Relaxed structures: Pnma BaBr2(101) on R-3m RbYS2(10-11)

2 cells of BaBr2(101) on 4 of RbYS2(10-11), with [010] along [2-31-1]; the film is strained by −0.2% and −1.9% in the plane and +1.2% along its normal. The learned potential PET-MAD placed the film on the substrate, for up to three pairs of terminations. DFT then relaxed up to 6 Å on each side of the interface, with the rest of the substrate held and the rest of the film rigid, and the same atoms of each slab alone.

The interface (24 Ba, 48 Br, 24 Rb, 48 S and 24 Y atoms), relaxed in r2SCAN+rVV10:
168
Lattice="-6.0712 -7.7058 0 10.1187 -7.7058 0 0 0 56" pbc="T T F"
Rb -2.048 -10.569 7.341
Rb 6.047 -10.569 7.341
S -4.017 -8.286 8.343
S 4.078 -8.286 8.343
S -0.031 -8.341 8.379
S 8.064 -8.341 8.379
Y 4.035 -14.72 9.442
Y 2.011 -7.014 9.442
Y -2.014 -6.955 9.487
Y 6.081 -6.955 9.487
S 2.041 -12.941 10.226
S -4.065 -5.168 10.161
S 0.018 -5.235 10.226
S 4.03 -5.168 10.161
Rb 0.055 -10.448 10.903
Rb 3.995 -10.432 10.879
Rb -1.969 -2.743 10.903
Rb 1.971 -2.726 10.879
S -2.035 -7.933 11.934
S 2.037 -7.93 11.921
S 6.059 -7.933 11.934
S 0.013 -0.224 11.921
Y -4.049 -6.214 12.774
Y 0.004 -6.235 12.785
Y 4.046 -6.214 12.774
Y 8.099 -6.235 12.785
S 0 -12.314 13.706
S 4.048 -12.314 13.706
S -2.024 -4.608 13.706
S 2.024 -4.608 13.706
Rb -2.024 -9.832 14.507
Rb 2.024 -9.832 14.507
Rb 6.071 -9.832 14.507
Rb 0 -2.126 14.507
S -4.048 -7.35 15.308
S 0 -7.35 15.308
S 4.048 -7.35 15.308
S 8.095 -7.35 15.308
Y 4.048 -13.419 16.239
Y -2.024 -5.713 16.239
Y 2.024 -5.713 16.239
Y 6.071 -5.713 16.239
S 2.024 -11.782 17.17
S 6.071 -11.782 17.17
S 0 -4.077 17.17
S 4.048 -4.077 17.17
Rb 0 -9.3 17.972
Rb 4.048 -9.3 17.972
Rb 8.095 -9.3 17.972
Rb 2.024 -1.595 17.972
S 4.048 -14.524 18.773
S -2.024 -6.818 18.773
S 2.024 -6.818 18.773
S 6.071 -6.818 18.773
Y 2.024 -12.887 19.704
Y -4.048 -5.182 19.704
Y 0 -5.182 19.704
Y 4.048 -5.182 19.704
S 0 -11.251 20.635
S 4.048 -11.251 20.635
S -2.024 -3.545 20.635
S 2.024 -3.545 20.635
Rb -2.024 -8.769 21.436
Rb 2.024 -8.769 21.436
Rb 6.071 -8.769 21.436
Rb 0 -1.063 21.436
S -4.048 -6.287 22.238
S 0 -6.287 22.238
S 4.048 -6.287 22.238
S 8.095 -6.287 22.238
Y 6.068 -4.669 23.145
Y 4.067 -12.351 23.155
Y -2.03 -4.67 23.186
Y 2.016 -4.662 23.16
S -2.02 -10.708 24.058
S 2.017 -10.71 24.058
S -0.024 -2.98 24.072
S 6.108 -10.696 24.163
Rb 3.953 -8.219 24.942
Rb -4.044 -8.196 24.986
Rb 0.019 -8.261 25.091
Rb 8.212 -8.221 25.086
S 4.096 -13.436 25.62
S 6.047 -5.773 25.632
S 1.944 -5.731 25.69
S -1.973 -5.749 25.754
Y 2.06 -11.845 26.493
Y 3.964 -4.078 26.526
Y 6.083 -11.869 26.639
Y 0.02 -3.946 26.554
S 2.039 -2.532 27.442
S 4.022 -10.295 27.594
S 0.063 -10.502 27.705
Rb 6.105 -7.974 27.926
S -2.07 -2.81 27.966
Rb -1.988 -7.964 28.557
Br 2.339 -13.72 28.757
Br 3.532 -5.683 29.072
Br -4.265 -5.728 29.228
Ba 2.846 -8.686 29.873
Ba 0.085 -12.17 30.336
Br 0.002 -9.098 30.945
Ba 6.967 -11.086 31.047
Br -0.639 -5.42 31.06
Br -3.823 -9.245 31.219
Br 6.028 -7.816 31.23
Ba 3.844 -14.848 31.394
Br 3.166 -11.408 31.514
Br 2.408 -7.492 33.105
Ba 1.577 -4.123 33.078
Ba -1.624 -7.827 33.22
Br 5.07 -3.942 33.323
Br -1.048 -2.055 33.315
Br -4.14 -5.804 33.463
Br 2.179 -13.845 34.048
Br 5.335 -10.007 34.081
Ba 2.216 -10.636 34.646
Ba 5.183 -6.893 34.74
Br -3.699 -9.326 35.037
Br -0.663 -5.473 35.037
Br -0.182 -8.941 35.995
Br 2.853 -5.088 35.995
Ba 4.11 -15.289 36.364
Ba 7.146 -11.436 36.364
Br 4.05 -12.147 36.885
Br 7.086 -8.294 36.885
Br 0.264 -12.37 37.464
Br 3.299 -8.517 37.464
Br -3.038 -6.774 37.822
Br -0.002 -2.921 37.822
Ba -2.375 -10.335 37.891
Ba 0.661 -6.482 37.891
Br 3.288 -14.637 39.627
Ba 2.623 -11.079 39.558
Br 6.324 -10.784 39.627
Ba 5.659 -7.227 39.558
Br -0.014 -9.044 39.986
Br 3.022 -5.191 39.986
Br -3.8 -9.264 40.565
Br -0.765 -5.412 40.565
Ba -3.859 -6.121 41.085
Ba -0.823 -2.268 41.085
Br 0.431 -12.471 41.455
Br 3.467 -8.618 41.455
Br 3.948 -12.086 42.412
Br 6.984 -8.233 42.412
Ba -1.883 -10.767 42.67
Ba 1.153 -6.914 42.67
Br -1.929 -7.619 43.227
Br 1.107 -3.767 43.227
Br -5.7 -7.844 43.95
Br -2.664 -3.991 43.95
Br 1.109 -9.959 44.231
Br 4.144 -6.106 44.231
Ba 1.754 -13.489 44.487
Ba 4.79 -9.637 44.487
Br -2.763 -10.064 45.84
Br 0.273 -6.212 45.84
Ba -3.34 -6.577 45.897
Ba -0.305 -2.724 45.897
Br 4.251 -12.331 46.302
Br 7.287 -8.478 46.302
Ba 0.15 -9.211 47.23
Ba 3.185 -5.358 47.23
Br 0.238 -12.393 47.371
Br 3.274 -8.54 47.371
Br -2.095 -7.483 48.627
Br 0.94 -3.63 48.627

The strained slab of Pnma BaBr2(101) alone (24 Ba and 48 Br atoms), relaxed in r2SCAN+rVV10:
72
Lattice="-6.0712 -7.7058 0 10.1187 -7.7058 0 0 0 33.6" pbc="T T F"
Br 2.339 -13.946 6.917
Br 5.374 -10.093 6.917
Br 0.026 -9.037 8.187
Br 3.062 -5.184 8.187
Ba 0.11 -12.216 8.293
Ba 3.146 -8.363 8.293
Br -4.002 -9.086 9.235
Br -0.966 -5.233 9.235
Ba 3.586 -14.845 9.627
Ba 6.621 -10.992 9.627
Br 3.025 -11.365 9.689
Br 6.06 -7.513 9.689
Ba -1.502 -7.932 11.039
Ba 1.533 -4.079 11.039
Br -0.871 -11.457 11.305
Br 2.165 -7.605 11.305
Br -4.177 -5.868 11.588
Br -1.141 -2.015 11.588
Br 2.171 -13.799 12.3
Br 5.207 -9.946 12.3
Ba 2.132 -10.656 12.845
Ba 5.168 -6.803 12.845
Br -3.699 -9.333 13.113
Br -0.664 -5.481 13.113
Br -0.182 -8.948 14.07
Br 2.853 -5.095 14.07
Ba 4.11 -15.296 14.439
Ba 7.146 -11.443 14.439
Br 4.05 -12.155 14.96
Br 7.086 -8.302 14.96
Br 0.263 -12.377 15.539
Br 3.299 -8.524 15.539
Br -3.038 -6.781 15.897
Br -0.003 -2.929 15.897
Ba -2.375 -10.342 15.967
Ba 0.66 -6.489 15.967
Ba 2.623 -11.087 17.633
Ba 5.659 -7.234 17.633
Br 3.288 -14.644 17.703
Br 6.324 -10.791 17.703
Br -0.014 -9.051 18.061
Br 3.022 -5.198 18.061
Br -3.801 -9.272 18.64
Br -0.765 -5.419 18.64
Ba -3.859 -6.128 19.16
Ba -0.823 -2.275 19.16
Br 0.431 -12.479 19.53
Br 3.466 -8.626 19.53
Br 3.948 -12.093 20.488
Br 6.983 -8.241 20.488
Ba -1.883 -10.774 20.746
Ba 1.152 -6.921 20.746
Br -1.929 -7.627 21.302
Br 1.107 -3.774 21.302
Br -5.7 -7.851 22.026
Br -2.664 -3.999 22.026
Br 1.109 -9.966 22.306
Br 4.144 -6.114 22.306
Ba 1.754 -13.497 22.563
Ba 4.79 -9.644 22.563
Br -2.763 -10.072 23.916
Br 0.273 -6.219 23.916
Ba -3.341 -6.584 23.973
Ba -0.305 -2.731 23.973
Br 4.251 -12.338 24.377
Br 7.286 -8.485 24.377
Ba 0.149 -9.218 25.305
Ba 3.185 -5.365 25.305
Br 0.238 -12.4 25.447
Br 3.273 -8.547 25.447
Br -2.095 -7.49 26.702
Br 0.94 -3.637 26.702

The interface (24 Ba, 48 Br, 24 Rb, 48 S and 24 Y atoms), relaxed in r2SCAN+rVV10:
168
Lattice="-6.0712 -7.7058 0 10.1187 -7.7058 0 0 0 56" pbc="T T F"
Rb -2.048 -10.569 6.539
Rb 6.047 -10.569 6.539
S -4.017 -8.286 7.542
S 4.078 -8.286 7.542
S -0.031 -8.341 7.577
S 8.064 -8.341 7.577
Y 4.035 -14.72 8.64
Y 2.011 -7.014 8.64
Y -2.014 -6.955 8.685
Y 6.081 -6.955 8.685
S 2.041 -12.941 9.425
S -4.065 -5.168 9.36
S 0.018 -5.235 9.425
S 4.03 -5.168 9.36
Rb 0.055 -10.448 10.101
Rb 3.995 -10.432 10.078
Rb -1.969 -2.743 10.101
Rb 1.971 -2.726 10.078
S -2.035 -7.933 11.133
S 2.037 -7.93 11.12
S 6.059 -7.933 11.133
S 0.013 -0.224 11.12
Y -4.049 -6.214 11.972
Y 0.004 -6.235 11.983
Y 4.046 -6.214 11.972
Y 8.099 -6.235 11.983
S 0 -12.314 12.904
S 4.048 -12.314 12.904
S -2.024 -4.608 12.904
S 2.024 -4.608 12.904
Rb -2.024 -9.832 13.705
Rb 2.024 -9.832 13.705
Rb 6.071 -9.832 13.705
Rb 0 -2.126 13.705
S -4.048 -7.35 14.507
S 0 -7.35 14.507
S 4.048 -7.35 14.507
S 8.095 -7.35 14.507
Y 4.048 -13.419 15.438
Y -2.024 -5.713 15.438
Y 2.024 -5.713 15.438
Y 6.071 -5.713 15.438
S 2.024 -11.782 16.369
S 6.071 -11.782 16.369
S 0 -4.077 16.369
S 4.048 -4.077 16.369
Rb 0 -9.3 17.17
Rb 4.048 -9.3 17.17
Rb 8.095 -9.3 17.17
Rb 2.024 -1.595 17.17
S 4.048 -14.524 17.971
S -2.024 -6.818 17.971
S 2.024 -6.818 17.971
S 6.071 -6.818 17.971
Y 2.024 -12.887 18.902
Y -4.048 -5.182 18.902
Y 0 -5.182 18.902
Y 4.048 -5.182 18.902
S 0 -11.251 19.834
S 4.048 -11.251 19.834
S -2.024 -3.545 19.834
S 2.024 -3.545 19.834
Rb -2.024 -8.769 20.635
Rb 2.024 -8.769 20.635
Rb 6.071 -8.769 20.635
Rb 0 -1.063 20.635
S -4.048 -6.287 21.436
S 0 -6.287 21.436
S 4.048 -6.287 21.436
S 8.095 -6.287 21.436
Y 4.058 -12.379 22.337
Y -2.02 -4.667 22.321
Y 2.033 -4.656 22.366
Y 6.044 -4.664 22.359
S 1.998 -10.672 23.228
S 6.065 -10.65 23.219
S 0.011 -3.002 23.254
S -2.012 -10.728 23.385
Rb 4.045 -8.18 24.13
Rb 8.203 -8.214 24.212
Rb -0.084 -8.191 24.411
Rb -4.1 -8.259 24.484
S 2.053 -5.768 24.833
S -2.146 -5.706 24.81
S 4.048 -13.363 24.953
S 6.128 -5.765 24.956
Y 2.034 -11.691 25.628
Y 6.104 -11.645 25.654
Y -0.061 -4.133 25.678
Y 4.02 -4.171 25.866
S 4.025 -10.19 26.739
S -1.986 -2.638 26.784
S 0.052 -10.417 26.99
S 1.974 -2.801 26.977
Rb 6.372 -7.796 27.694
Br -0.164 -6.355 27.686
Ba 2.058 -8.621 28.393
Br 3.761 -5.841 28.453
Rb -2.383 -8.44 29.059
Ba 1.043 -4.133 29.565
Br -2.836 -4.635 29.979
Br 0.232 -0.857 29.971
Br 4.266 -9.871 30.637
Br 7.427 -6.224 30.61
Br 0.716 -7.249 31.241
Ba 4.601 -13.348 31.35
Ba 7.61 -9.508 31.413
Br 3.539 -3.228 31.506
Br -3.107 -7.408 32.561
Br -0.122 -3.61 32.627
Ba 5.707 -4.874 33.042
Ba 2.677 -8.701 33.202
Br 2.703 -11.857 33.514
Br 5.745 -7.985 33.556
Br 6.489 -11.641 34.101
Br 9.541 -7.816 34.094
Ba 2.122 -2.152 34.407
Br -0.307 -9.527 34.465
Ba -0.973 -6.053 34.454
Br 2.723 -5.663 34.474
Ba 4.19 -12.952 36.188
Ba 7.226 -9.099 36.188
Br 3.525 -9.394 36.258
Br 6.56 -5.542 36.258
Br -3.292 -7.282 36.617
Br -0.256 -3.429 36.617
Br 0.495 -7.061 37.195
Br 3.53 -3.208 37.195
Ba 0.553 -10.205 37.715
Ba 3.589 -6.352 37.715
Br 6.382 -11.56 38.085
Br 9.418 -7.707 38.085
Br 2.865 -11.945 39.043
Br 5.901 -8.092 39.043
Ba -1.427 -5.597 39.411
Ba 1.608 -1.745 39.411
Br -1.367 -8.739 39.932
Br 1.668 -4.886 39.932
Br 2.419 -8.517 40.512
Br 5.455 -4.664 40.512
Ba 5.058 -10.552 40.939
Ba 8.094 -6.699 40.939
Br -4.398 -6.406 40.869
Br -1.362 -2.553 40.869
Ba 0.06 -9.807 42.606
Br -0.585 -6.265 42.635
Ba 3.096 -5.954 42.606
Br 2.451 -2.412 42.635
Br 2.742 -11.861 42.997
Br 5.777 -8.008 42.997
Br 6.539 -11.663 43.583
Br 9.575 -7.81 43.583
Ba -3.558 -7.087 44.019
Ba -0.522 -3.235 44.019
Br 2.296 -8.43 44.498
Br 5.332 -4.577 44.498
Br -1.335 -8.708 45.58
Br 1.701 -4.855 45.58
Ba 4.672 -10.233 45.778
Ba 7.707 -6.38 45.778
Br 4.826 -13.459 46.445
Br 7.862 -9.606 46.445
Br 1.785 -11.102 47.213
Br 4.82 -7.249 47.213
Ba 1.237 -7.617 47.587
Ba 4.273 -3.764 47.587
Br -0.843 -9.093 49.406
Br 2.193 -5.24 49.406

The strained slab of Pnma BaBr2(101) alone (24 Ba and 48 Br atoms), relaxed in r2SCAN+rVV10:
72
Lattice="-6.0712 -7.7058 0 10.1187 -7.7058 0 0 0 35.84" pbc="T T F"
Br -0.097 -6.678 7.109
Br 2.936 -2.826 7.108
Ba -2.196 -8.146 8.892
Ba 0.84 -4.295 8.896
Br -2.717 -4.666 9.285
Br 0.32 -0.811 9.286
Br 4.355 -10.008 10.056
Br 7.393 -6.154 10.058
Ba 4.499 -13.227 10.724
Ba 7.531 -9.372 10.712
Br 0.433 -7.079 10.883
Br 3.466 -3.228 10.884
Br -3.226 -7.352 11.963
Br -0.198 -3.495 11.965
Ba 2.638 -8.692 12.479
Ba 5.673 -4.839 12.479
Br 2.648 -11.81 12.936
Br 5.686 -7.959 12.934
Br 6.45 -11.62 13.475
Br 9.491 -7.762 13.476
Br -0.358 -9.496 13.842
Ba -0.986 -5.988 13.821
Br 2.678 -5.644 13.843
Ba 2.049 -2.135 13.821
Ba 4.141 -12.915 15.566
Br 3.476 -9.358 15.636
Ba 7.177 -9.063 15.566
Br 6.511 -5.505 15.636
Br -3.341 -7.245 15.995
Br -0.305 -3.392 15.995
Br 0.446 -7.025 16.573
Br 3.482 -3.172 16.573
Ba 0.504 -10.168 17.093
Ba 3.54 -6.315 17.093
Br 6.333 -11.524 17.463
Br 9.369 -7.671 17.463
Br 2.816 -11.909 18.421
Br 5.852 -8.056 18.421
Ba -1.476 -5.561 18.79
Ba 1.56 -1.708 18.79
Br -1.416 -8.703 19.311
Br 1.62 -4.85 19.311
Br 2.371 -8.48 19.89
Br 5.406 -4.627 19.89
Br -4.447 -6.37 20.247
Br -1.411 -2.517 20.247
Ba 5.009 -10.515 20.317
Ba 8.045 -6.662 20.317
Ba 0.011 -9.77 21.984
Br -0.634 -6.228 22.013
Ba 3.047 -5.918 21.984
Br 2.402 -2.376 22.013
Br 2.693 -11.825 22.375
Br 5.729 -7.972 22.375
Br 6.49 -11.627 22.961
Br 9.526 -7.774 22.961
Ba -3.607 -7.051 23.397
Ba -0.571 -3.198 23.397
Br 2.248 -8.394 23.877
Br 5.283 -4.541 23.877
Br -1.384 -8.672 24.958
Br 1.652 -4.819 24.958
Ba 4.623 -10.196 25.156
Ba 7.658 -6.343 25.156
Br 4.777 -13.422 25.823
Br 7.813 -9.569 25.823
Br 1.736 -11.065 26.591
Br 4.771 -7.212 26.591
Ba 1.189 -7.581 26.965
Ba 4.224 -3.728 26.965
Br -0.891 -9.057 28.784
Br 2.144 -5.204 28.784
